Relaxed structures: Al3Zn on amorphous HfO2

The learned potential PET-MAD made the oxide and the electrode by melting and quenching. DFT then relaxed the atoms toward forces of 0.1 eV/Å.

A periodic stack of oxide and electrode (Al56Hf42O84Zn19), relaxed in r2SCAN:
201
Lattice="10.5 0 0 0 10.5 0 0 0 26.8" pbc="T T T"
Hf 4.76 10.2 0.022
Hf 2.33 4.868 0.082
Hf 6.057 3.968 0.15
Hf 1.315 1.315 0.297
Hf 10.37 8.623 0.554
O 9.797 2.06 0.748
Hf 7.843 1.162 0.785
O 7.903 5.05 0.827
O 5.803 1.998 1.031
O 1.278 9.955 1.179
O 8.991 7.41 1.444
O 9.003 10.012 1.387
O 0.126 4.53 1.509
O 3.931 9.308 1.726
O 6.492 10.103 1.67
O 1.013 7.495 1.824
O 6.635 7.167 1.861
O 2.603 5.34 1.99
O 5.693 4.485 2.103
O 1.355 2.077 2.211
O 7.899 2.586 2.36
Hf 7.92 8.718 2.587
Hf 9.925 2.981 2.697
Hf 7.327 5.477 2.799
Hf 2.195 8.885 2.761
O 4.029 1.208 2.961
Hf 5.623 2.647 2.988
Hf 1.01 5.689 3.03
Hf 5.153 10.07 3.259
O 9.23 4.848 3.578
O 1.498 10.448 3.81
Hf 2.385 2.068 3.898
O 1.155 3.773 4.039
O 6.392 1.129 4.15
O 4.081 3.265 4.249
O 1.549 7.399 4.235
O 3.783 8.942 4.245
O 6.511 8.915 4.18
O 9.165 9.298 4.152
O 9.452 1.779 4.311
O 7.83 6.847 4.319
O 6.749 3.875 4.508
O 4.979 5.964 5.011
Hf 10.456 0.166 5.052
Hf 7.662 2.134 5.38
O 1.305 1.728 5.628
Hf 8.895 5.64 5.581
Hf 4.56 7.746 5.636
O 0.47 5.523 5.703
Hf 4.928 4.184 5.839
Hf 7.866 8.637 5.756
O 8.431 0.244 6.242
Hf 1.088 7.452 6.245
O 9.496 7.487 6.165
Hf 0.919 3.615 6.348
O 9.031 3.575 6.251
O 2.949 3.901 6.448
O 0.715 9.495 6.514
O 6.04 2.509 6.633
O 3.005 7.522 6.718
O 5.938 8.784 6.652
Al 8.463 0.291 8.125
Al 5.667 1.515 8.124
Al 8.918 3.959 8.115
Al 7.358 6.327 8.051
Al 3.053 3.746 8.293
Al 0.646 9.899 8.322
Al 6.162 9.287 8.382
Al 5.01 5.371 8.739
Al 2.966 1.063 8.893
Al 0.796 4.917 9.039
Al 0.225 1.982 9.138
Zn 8.62 8.487 9.167
Zn 2.955 8.914 9.158
Zn 0.691 7.572 9.317
Al 7.786 2.153 9.757
Zn 2.879 6.305 9.911
Zn 7.062 4.566 9.987
Zn 5.139 7.662 10.009
Al 9.119 6.184 10.162
Al 4.911 2.874 10.313
Al 4.882 10.374 10.549
Zn 2.147 3.292 10.846
Zn 9.994 3.969 11.226
Al 0.528 9.747 11.221
Al 7.517 10.221 11.177
Zn 4.916 5.471 11.582
Al 9.517 1.515 11.814
Al 2.769 0.855 11.87
Al 3.189 8.451 11.9
Al 8.851 8.072 12.123
Al 6.982 3.071 12.319
Zn 7.57 5.682 12.303
Al 2.237 5.763 12.417
Zn 5.709 7.74 12.584
Al 3.954 3.343 12.853
Al 5.413 0.837 13.024
Al 0.957 3.222 13.321
Zn 0.842 8.095 13.263
Al 10.12 5.75 13.405
Zn 7.219 9.452 13.717
Al 0.622 0.446 13.768
Al 8.011 1.356 14.246
Al 5.489 5.259 14.347
Al 3.478 7.308 14.394
Al 3.139 1.265 14.648
Al 8.051 4.224 14.572
Al 7.651 7.066 14.662
Al 2.696 4.582 15.019
Al 4.711 9.615 15.172
Zn 1.778 9.166 15.489
Al 5.864 2.729 15.612
Zn 10.16 7.458 15.663
Al 10.397 4.726 16.02
Al 9.706 10.376 16.002
Al 0.811 2.169 16.075
Al 7.171 9.532 16.391
Al 5.408 7.202 16.458
Al 8.551 2.489 16.779
Al 2.101 6.606 16.753
Al 3.396 2.548 16.995
Zn 4.386 4.875 17.077
Zn 7.927 7.092 17.248
Al 5.049 0.548 17.619
Al 7.161 4.662 17.55
Al 3.467 8.949 17.8
Al 0.858 9.249 17.932
Al 10.219 6.401 18.308
Zn 10.184 0.958 18.484
Al 8.753 9.114 18.593
Al 7.409 0.962 18.676
Al 9.882 3.604 18.821
Zn 1.847 4.803 18.782
Al 4.431 6.691 18.91
Al 1.815 2.22 18.983
O 7.025 4.698 19.366
Al 1.984 7.324 19.502
Hf 7.635 6.526 20.169
O 5.627 7.09 20.244
O 8.431 8.447 20.295
O 7.148 1.491 20.512
O 2.69 1.641 20.517
O 9.268 3.652 20.576
Hf 1.763 10.273 20.751
Hf 7.186 3.522 21.024
O 1.58 8.189 21.038
O 10.222 10.109 21.055
O 6.209 9.569 21.155
O 5.147 2.941 21.308
O 3.752 9.861 21.317
Hf 0.344 4.707 21.411
O 9.427 6.248 21.442
Hf 8.157 10.371 21.451
Hf 5.227 0.818 21.649
O 2.601 4.964 21.6
Hf 10.124 8.126 21.604
O 6.996 5.506 21.822
Hf 4.789 8.225 21.771
Hf 3.159 3.059 21.938
O 1.011 2.932 22.291
O 1.59 0.106 22.822
O 9.079 1.107 22.898
O 8.45 8.886 22.853
O 7.659 3.477 22.977
O 6.727 0.61 23.063
O 3.982 1.498 23.144
O 0.71 5.618 23.296
O 3.124 7.808 23.332
O 4.879 6.047 23.356
O 0.352 8.219 23.446
Hf 2.757 5.736 23.479
Hf 0.295 1.572 23.598
O 5.454 8.845 23.555
Hf 6.749 5.229 23.805
O 3.141 3.766 23.903
Hf 7.643 2.003 24.399
Hf 1.885 9.234 24.369
Hf 7.293 9.275 24.436
O 6.978 7.172 24.455
O 5.908 3.462 24.748
Hf 10.168 6.759 24.721
O 9.658 2.768 24.764
Hf 4.173 2.329 25.043
Hf 4.763 7.444 24.98
O 8.564 5.394 25.113
O 0.859 0.4 25.271
O 5.614 0.897 25.407
O 3.113 6.161 25.498
O 8.103 0.328 25.59
O 3.59 9.091 25.597
O 0.974 8.07 25.767
O 8.894 8.137 25.756
O 0.471 5.56 26.049
O 5.802 5.828 26.088
O 6.092 8.624 26.22
O 7.725 2.873 26.33
O 1.336 3.19 26.282
Hf 9.676 3.962 26.414
O 3.262 1.129 26.499
O 4.017 3.747 26.609
Hf 7.469 6.907 26.685

A periodic stack of oxide and electrode (Al56Hf42O84Zn19), relaxed in r2SCAN:
201
Lattice="10.5 0 0 0 10.5 0 0 0 26.827" pbc="T T T"
O 9.732 0.329 0.086
O 6.915 0.984 0.107
Hf 8.301 5.579 0.128
Hf 2.959 1.911 0.228
O 4.053 3.696 0.255
O 1.487 6.046 0.343
Hf 6.311 2.984 0.762
O 8.3 3.598 0.805
O 4.234 8.707 1.024
Hf 5.443 10.392 0.961
Hf 5.676 6.978 1.065
O 1.487 8.543 1.069
O 6.87 8.876 1.18
O 3.798 6.272 1.3
O 9.53 8.328 1.305
O 9.798 5.53 1.421
O 2.206 0.544 1.538
O 4.762 1.757 1.7
Hf 10.46 3.625 1.664
Hf 0.214 10.104 1.705
O 2.055 3.1 1.818
O 7.426 6.329 1.98
Hf 0.589 6.952 2.144
O 5.584 4.396 2.272
Hf 3.54 4.54 2.305
O 10.417 1.694 2.384
O 7.058 2.3 2.693
O 8.801 10.204 2.731
Hf 8.015 8.254 2.843
O 5.471 10.223 2.968
O 1.031 4.984 3.14
O 5.463 7.639 3.233
Hf 3.799 8.884 3.218
Hf 2.059 1.532 3.4
O 2.225 7.543 3.394
Hf 7.253 4.589 3.459
O 9.155 3.651 3.635
Hf 8.709 1.446 3.704
O 9.644 7.258 3.655
O 0.996 10.118 3.677
Hf 5.398 1.624 3.837
O 3.645 2.901 3.83
O 3.644 5.449 4.081
O 3.504 0.302 4.254
O 7.345 6.143 4.644
O 6.065 3.645 4.745
O 0.972 2.379 4.81
O 7.671 8.659 4.768
O 7.045 1.021 4.877
Hf 0.363 4.202 4.887
O 3.873 8.39 5.235
O 9.483 0.579 5.34
Hf 2.585 6.769 5.367
Hf 5.911 7.593 5.415
Hf 4.281 4.067 5.535
O 0.733 7.584 5.632
Hf 0.456 9.654 5.582
Hf 9.033 7.091 5.743
O 2.039 4.773 5.97
O 4.479 1.908 6.107
O 9.57 5.107 6.117
O 4.654 6.054 6.22
O 5.824 9.54 6.237
Hf 7.782 10.299 6.393
Hf 4.038 10.427 6.425
O 9.347 8.937 6.607
O 2.021 10.084 6.677
O 7.282 7.264 6.901
Al 4.439 2.618 7.93
Al 2.257 4.446 7.854
Al 9.09 4.554 7.866
Zn 8.072 2.02 8.085
Al 4.628 5.811 8.102
Zn 6.564 4.062 8.187
Zn 2.273 7.105 8.456
Al 7.308 6.592 8.566
Al 1.872 9.721 8.576
Zn 9.697 9.085 8.896
Al 10.299 1.1 8.996
Zn 4.219 0.357 9.125
Zn 2.187 2.028 9.141
Zn 10.002 6.656 9.144
Al 4.818 8.277 9.189
Al 7.156 10.011 9.28
Al 0.474 4.07 9.714
Al 6.156 2.113 9.948
Al 3.033 5.42 10.393
Al 8.778 2.738 10.55
Al 5.871 4.886 10.68
Zn 6.926 7.585 10.874
Al 1.664 7.79 10.971
Al 2.354 0.063 11.241
Al 8.865 5.406 11.3
Zn 9.5 8.042 11.416
Al 5.215 10.415 11.442
Al 10.015 0.322 11.692
Al 2.507 2.849 11.66
Al 4.454 7.431 11.856
Zn 7.673 9.801 11.961
Al 5.289 2.594 12.433
Al 1.119 5.094 12.387
Al 7.883 1.942 12.888
Al 4.054 4.931 12.927
Al 6.729 6.04 13.034
Zn 0.176 2.557 13.121
Al 3.741 0.518 13.638
Al 0.504 7.46 13.586
Al 5.938 9.063 13.848
Al 1.059 10.257 13.855
Al 9.05 4.632 13.974
Zn 3.219 8.268 14.001
Al 8.584 10.144 14.381
Al 8.316 7.406 14.73
Al 6.426 3.88 14.837
Al 2.501 5.744 15.001
Al 3.801 3.106 15.1
Al 6.039 1.062 15.282
Al 5.268 6.839 15.302
Zn 8.606 2.129 15.424
Al 0.818 3.409 15.54
Zn 2.261 1.089 15.802
Al 10.422 6.002 15.93
Al 1.494 8.388 16.073
Al 4.093 9.479 16.236
Zn 10.286 0.058 16.262
Al 6.839 9.073 16.596
Al 4.772 4.836 17.163
Al 7.895 6.531 17.221
Al 9.309 3.458 17.537
Al 4.987 2.072 17.628
Al 7.455 1.119 17.807
Zn 0.806 1.907 17.865
Zn 2.706 3.48 18.005
Zn 2.678 6.031 18.08
Al 5.182 7.333 18.137
Al 0.27 7.219 18.277
Al 6.918 3.921 18.432
Al 2.957 0.703 18.608
Al 2.822 8.518 18.604
Al 8.656 9.074 18.568
Zn 0.612 9.814 18.604
Al 5.319 9.979 18.88
Al 9.444 1.116 19.411
O 10.248 6.381 19.774
Hf 8.143 6.231 20.012
O 6.941 4.5 20.13
O 8.036 8.285 20.128
O 3.053 1.163 20.38
Hf 1.327 2.217 20.707
O 5.508 10.148 20.754
O 1.543 4.135 21.041
O 9.854 1.802 21.104
O 6.542 6.649 21.387
Hf 0.69 6.033 21.514
Hf 6.776 8.734 21.603
O 4.606 3.281 21.72
Hf 4.555 1.23 21.762
O 9.15 5.645 21.835
Hf 6.144 4.726 22.028
O 8.45 10.095 22.012
O 2.69 6.179 22.066
O 2.649 9.581 22.382
O 7.619 3.456 22.531
O 2.241 2.109 22.613
O 0.569 7.768 22.591
Hf 8.461 1.532 22.675
Hf 2.86 4.149 22.746
O 6.455 1.164 22.781
O 5.041 8.133 23.085
Hf 3.013 7.84 23.216
O 7.819 8.084 23.266
Hf 9.687 9.006 23.29
O 0.679 4.918 23.381
O 4.605 5.083 23.428
Hf 8.939 4.701 23.548
O 0.202 0.286 23.727
O 4.254 0.9 23.716
Hf 2.334 0.274 23.926
O 9.608 2.828 23.944
O 7.035 5.524 23.994
Hf 6.359 7.467 24.5
O 8.261 0.763 24.675
Hf 6.035 0.951 24.824
O 2.803 3.941 24.834
O 2.274 6.626 24.835
O 2.726 9.052 24.993
O 9.556 8.668 25.197
O 6.39 9.445 25.349
Hf 10.191 1.549 25.374
O 5.945 2.936 25.384
Hf 4.801 4.643 25.394
Hf 1.117 5.052 25.402
O 9.553 5.431 25.374
O 1.697 1.275 25.618
O 4.781 6.832 25.808
O 4.355 0.729 26.23
O 7.462 7.303 26.252
Hf 8.238 9.418 26.413
O 0.373 3.29 26.513
Hf 2.781 7.624 26.595
O 6.293 5.052 26.808

A periodic stack of oxide and electrode (Al56Hf42O84Zn19), relaxed in r2SCAN:
201
Lattice="10.5 0 0 0 10.5 0 0 0 26.9879" pbc="T T T"
Hf 1.049 3.751 0.034
O 5.649 3.787 0.07
O 4.767 9.389 0.108
O 9.859 0.115 0.24
O 7.45 9.228 0.39
Hf 1.509 0.213 0.523
O 8.055 5.419 0.45
Hf 4.56 5.598 0.541
O 9.587 7.65 0.475
Hf 7.988 3.401 0.643
O 3.193 7.189 0.707
Hf 1.075 7.228 1.014
Hf 7.661 7.281 1.104
O 5.808 1.295 1.186
Hf 4.093 2.695 1.256
O 10.146 3.339 1.62
O 5.678 7.085 1.586
O 2.116 3.089 1.783
O 2.628 9.608 1.901
Hf 9.427 1.279 2.109
Hf 4.366 8.64 2.061
O 4.412 4.566 2.215
O 0.834 0.643 2.371
O 7.706 2.634 2.508
O 0.988 5.823 2.465
O 0.347 8.318 2.572
O 8.27 7.082 2.961
O 8.086 0.074 3.148
O 4.49 2.244 3.171
O 5.214 10.005 3.193
Hf 6.293 1.23 3.269
Hf 1.058 3.798 3.402
O 6.828 4.89 3.525
Hf 1.561 9.54 3.727
Hf 10.225 6.875 3.911
O 3.556 8.147 3.867
O 9.756 2.329 3.956
Hf 4.85 4.143 4.159
O 2.742 4.819 4.307
O 9.973 4.894 4.283
Hf 8.279 3.703 4.495
Hf 7.034 6.559 4.654
O 10.342 10.17 4.667
O 6.454 2.771 4.793
O 1.496 2.456 4.934
O 1.295 7.636 4.909
O 2.817 0.03 4.971
O 5.023 6.005 4.982
O 6.422 8.438 4.974
Hf 8.203 9.552 4.976
O 8.874 7.674 5.246
O 6.478 0.39 5.283
Hf 3.044 6.596 5.269
Hf 4.694 9.552 5.288
Hf 10.22 1.375 5.739
O 4.321 3.02 5.894
O 7.805 5.211 5.91
Hf 2.845 1.716 6.262
O 8.648 2.604 6.3
O 3.988 8.074 6.486
O 4.498 0.528 6.746
Hf 5.942 1.934 6.659
O 8.817 10.432 6.653
O 1.056 1.375 7.22
Al 7.852 5.389 7.707
Al 2.523 5.086 7.788
Al 8.581 2.959 8.17
Al 4.25 7.486 8.18
Al 8.451 9.825 8.334
Al 5.337 4.981 8.55
Al 0.901 2.66 8.562
Al 10.38 5.059 8.566
Zn 9.388 7.41 8.627
Zn 6.848 7.363 8.803
Zn 3.541 3.038 8.909
Zn 6.997 1.268 9.229
Al 1.683 7.18 9.219
Zn 5.866 9.48 9.294
Al 0.22 9.299 9.745
Zn 3.212 9.202 9.811
Zn 1.954 0.887 9.983
Al 4.579 1.083 10.095
Al 9.582 1.27 10.129
Al 2.079 4.776 10.521
Al 7.286 5.545 10.813
Al 3.883 6.833 11.143
Al 4.907 4.225 11.233
Al 9.775 4.452 11.217
Al 7.356 2.881 11.287
Zn 9.552 7.252 11.293
Al 6.977 8.04 11.639
Zn 3.028 2.569 11.662
Al 6.74 0.182 11.774
Al 1.694 8.367 12.13
Al 9.308 9.631 12.332
Al 1.497 0.591 12.554
Al 4.58 8.873 12.723
Al 9.597 1.945 12.758
Zn 1.146 3.727 12.845
Al 4.504 1.108 13.12
Al 0.242 6.246 13.329
Al 5.536 6.002 13.383
Al 7.925 4.262 13.641
Zn 2.972 6.647 13.786
Zn 3.701 3.871 13.904
Al 6.989 1.682 14.102
Zn 6.634 8.328 14.383
Al 2.75 10.089 14.809
Al 0.041 10.225 14.809
Al 9.129 7.809 14.851
Al 1.539 2.117 14.961
Zn 1.6 4.905 15.1
Zn 5.84 3.79 15.176
Zn 9.494 5.098 15.446
Al 9.334 2.366 15.502
Al 1.454 7.79 15.56
Al 5.325 10.306 15.599
Al 4.435 7.605 15.767
Al 8.003 10.235 15.752
Al 6.911 6.15 15.871
Al 3.535 3.759 16.662
Zn 3.024 1.186 16.977
Al 10.009 8.889 17.32
Al 1.18 5.109 17.58
Al 9.076 6.367 17.744
Zn 0.925 2.506 17.766
Al 6.128 4.074 17.752
Al 3.687 9.243 17.753
Al 9.115 3.707 17.888
Al 9.148 0.836 18.005
Al 6.45 10.429 18.207
Al 3.839 5.924 18.35
Al 1.31 10.493 18.371
Zn 6.501 6.424 18.532
Al 1.577 7.594 18.532
Al 4.661 1.989 18.682
Al 8.065 8.43 19.073
Al 7.43 2.263 19.292
Al 5.274 8.373 19.568
O 1.275 0.301 20.158
O 3.524 5.406 20.171
O 3.879 1.943 20.348
O 1.221 7.227 20.303
Hf 1.477 5.216 20.485
O 9.017 7.987 20.535
Hf 0.354 9.102 20.91
O 7.601 2.47 21.066
O 1.292 3.184 21.122
Hf 5.184 5.78 21.206
O 4.795 8.066 21.302
O 10.028 5.035 21.414
Hf 2.222 1.472 21.452
Hf 5.581 1.901 21.557
O 5.599 3.908 21.752
O 9.474 10.284 21.858
Hf 9.101 6.735 22.095
O 6.093 10.388 22.096
O 7.18 5.914 22.186
O 2.131 9.523 22.239
O 2.049 5.177 22.555
O 0.164 7.891 22.582
O 3.911 1.065 22.731
Hf 7.735 3.826 22.682
Hf 4.242 9.473 22.69
Hf 7.903 10.14 22.951
Hf 0.465 3.773 23.053
O 4.643 6.041 23.127
O 7.785 8.183 23.195
O 1.56 1.955 23.358
O 6.652 2.242 23.4
O 9.283 2.665 23.576
O 9.315 5.307 23.745
Hf 6.361 6.801 24.111
Hf 1.097 8.798 24.104
Hf 3.021 5.305 24.275
O 5.14 8.566 24.253
O 3.917 3.374 24.466
O 6.828 4.711 24.452
O 2.417 7.235 24.578
O 2.957 9.917 24.618
O 10.28 10.225 24.678
Hf 2.997 1.518 24.788
O 1.318 4.25 24.819
O 10.177 7.612 25.024
O 7.813 10.441 25.021
Hf 5.822 3.069 25.06
O 5.034 1.136 25.26
Hf 9.406 1.613 25.543
Hf 9.322 5.836 25.721
O 4.808 6.446 25.655
O 7.663 7.212 25.683
Hf 3.677 8.283 25.81
Hf 9.101 9.037 26.007
O 0.961 1.84 26.088
O 7.39 2.131 26.1
O 9.486 3.702 26.105
Hf 6.257 0.208 26.58
O 1.618 8.901 26.552
O 3.053 4.444 26.827
O 0.559 5.707 26.802
O 3.149 1.34 26.964

A periodic stack of oxide and electrode (Al56Hf42O84Zn19), relaxed in r2SCAN:
201
Lattice="10.5 0 0 0 10.5 0 0 0 26.694" pbc="T T T"
Hf 0.603 1.272 0.109
Hf 8.297 4.126 0.073
Hf 5.752 6.312 0.231
Hf 8.707 8.957 0.248
Hf 6.003 1.387 0.267
O 2.139 10.473 0.413
O 7.051 7.931 0.909
O 4.682 10.211 0.87
O 1.706 5.133 1.004
O 9.937 7.515 0.984
O 1.974 7.775 1.128
O 2.215 2.572 1.165
O 7.225 10.461 1.218
O 7.564 2.399 1.261
O 4.305 5.053 1.282
O 7.03 5.103 1.375
O 4.498 7.627 1.525
O 4.807 2.129 1.82
O 9.624 4.552 1.791
O 10.429 1.896 1.924
O 9.542 9.816 1.922
Hf 3.114 0.724 2.141
Hf 2.986 6.373 2.253
Hf 0.935 3.723 2.366
Hf 5.98 9.146 2.396
Hf 8.524 1.135 2.569
Hf 0.234 8.316 2.694
Hf 4.924 3.796 2.909
O 1.621 9.862 2.962
Hf 8.183 5.16 3.187
O 1.097 6.471 3.228
O 2.966 4.324 3.28
O 4.403 10.169 3.358
O 8.906 7.092 3.464
O 8.413 3.121 3.604
O 7.264 10.374 3.684
O 2.261 1.672 3.775
O 6.076 5.249 3.764
O 3.393 6.859 4.207
O 5.709 8.05 4.154
O 9.516 0.975 4.55
O 0.787 3.998 4.502
O 4.772 2.857 4.652
O 10.429 8.851 4.677
Hf 1.058 0.108 4.798
Hf 1.735 5.826 5.029
O 8.823 5.159 5.163
Hf 2.737 2.963 5.285
Hf 5.048 6.223 5.328
Hf 4.524 9.45 5.274
Hf 9.389 3.039 5.406
Hf 9.245 7.266 5.452
Hf 7.811 0.068 5.649
O 2.64 9.867 5.667
O 7.58 2.167 5.881
O 3.344 4.931 5.851
O 5.778 0.304 6.015
O 0.97 1.922 6.032
O 7.95 8.602 6.077
O 0.538 6.715 6.229
O 6.005 4.727 6.436
Hf 5.731 2.581 6.562
O 4.732 7.811 6.571
O 3.704 2.099 6.793
Al 0.571 2.182 7.815
Al 6.92 4.834 8.002
Zn 9.287 3.89 8.215
Zn 0.784 6.374 8.388
Al 4.726 8.206 8.363
Al 9.014 0.469 8.451
Zn 7.52 8.549 8.535
Al 3.284 2.074 8.565
Al 6.12 0.149 8.848
Zn 1.917 4.177 8.835
Zn 8.732 6.353 8.931
Zn 2.118 8.444 9.01
Zn 7.062 2.494 9.104
Al 10.071 8.546 9.109
Zn 3.656 10.293 9.353
Al 4.843 3.971 9.535
Al 3.251 6.233 9.482
Zn 6.045 6.507 9.613
Al 1.107 0.309 9.66
Zn 9.365 2.328 10.411
Zn 10.287 4.76 10.353
Al 1.524 2.965 11.237
Al 6.903 0.948 11.354
Al 6.669 8.75 11.382
Al 9.39 10.062 11.399
Al 6.794 3.692 11.529
Al 9.696 7.103 11.521
Al 3.793 1.309 11.566
Zn 4.013 9.22 11.732
Zn 7.278 6.287 11.831
Al 1.382 8.606 11.883
Al 1.752 5.735 11.978
Al 4.553 6.6 11.956
Al 3.979 3.915 12.271
Al 1.064 0.752 12.71
Al 9.162 4.71 12.847
Al 9.001 1.976 13.189
Al 5.697 2.074 13.546
Zn 9.633 8.63 13.709
Al 7.362 10.158 13.732
Al 1.157 3.658 13.928
Al 6.252 5.063 13.948
Zn 6.423 7.732 13.96
Al 3.518 0.311 14.221
Al 3.657 8.036 14.163
Al 0.326 6.358 14.433
Al 3.287 5.352 14.661
Al 1.363 9.273 14.795
Zn 3.642 2.847 15.184
Al 9.441 0.006 15.604
Al 8.56 4.734 15.642
Al 1.201 1.558 15.659
Al 8.334 7.632 15.741
Al 5.542 9.653 15.686
Al 7.211 1.612 15.801
Al 5.154 6.867 16.273
Al 5.85 4.099 16.423
Al 2.19 7.136 16.444
Al 0.753 4.668 16.605
Al 3.379 0.683 17.074
Al 9.398 2.293 17.374
Zn 3.477 5.026 17.494
Al 1.208 9.525 17.458
Zn 9.191 9.065 17.774
Al 7.326 5.974 17.882
Al 6.63 8.613 17.984
Al 10.405 6.904 18.092
Al 3.816 8.57 18.103
Zn 4.549 2.829 18.234
Al 1.973 2.954 18.184
Al 5.503 0.417 18.543
Al 7.097 2.964 18.821
Al 9.36 4.548 18.782
Al 8.138 0.385 19.034
Al 0.178 1.815 19.556
O 0.546 7.137 19.786
O 3.365 8.151 19.822
O 4.914 0.148 20.325
Hf 1.417 8.935 20.343
O 1.23 0.57 20.405
O 9.27 4.94 20.624
O 4.505 2.77 20.668
O 7.223 3.122 20.692
O 7.837 0.302 20.808
O 6.947 8.147 20.848
O 5.334 6.196 20.883
Hf 7.378 6.213 20.861
Hf 3.136 1.274 20.987
O 9.935 2.231 21.122
Hf 4.926 8.608 21.06
Hf 4.082 4.66 21.21
O 2.159 4.993 21.317
Hf 0.495 6.017 21.449
Hf 6.201 1.426 21.502
O 10.228 9.476 21.501
O 2.901 9.764 21.691
O 9.006 7.128 22.092
Hf 8.282 9.152 22.106
Hf 8.714 3.514 22.153
O 1.452 7.584 22.245
Hf 0.235 0.759 22.421
O 2.018 1.979 22.521
O 6.233 9.956 22.49
O 4.459 1.299 22.742
O 7.342 5.181 22.71
O 4.667 4.23 22.995
O 4.432 8.074 22.963
O 10.161 5.021 23.102
O 7.15 2.362 23.152
O 8.924 0.1 23.389
Hf 2.525 8.69 23.479
O 9.938 2.333 23.558
O 7.435 8.064 23.915
O 1.471 10.414 23.912
Hf 8.678 6.394 24.124
Hf 3.127 1.296 24.209
Hf 6.213 4.169 24.215
Hf 5.791 9.151 24.283
Hf 8.375 1.508 24.743
Hf 0.237 3.859 24.688
O 3.838 9.937 24.823
O 1.867 5.021 25.203
O 9.725 7.768 25.245
O 6.721 0.21 25.305
O 1.665 2.417 25.339
O 2.142 7.846 25.289
O 7.21 5.675 25.482
O 4.815 4.902 25.615
O 4.234 2.22 25.712
O 6.884 2.857 25.71
O 5.036 7.835 25.716
O 9.818 5.317 25.821
O 9.518 0.2 26.075
O 9.708 2.714 26.126
Hf 0.766 6.723 26.321
Hf 3.147 3.938 26.357
Hf 3.447 8.807 26.661
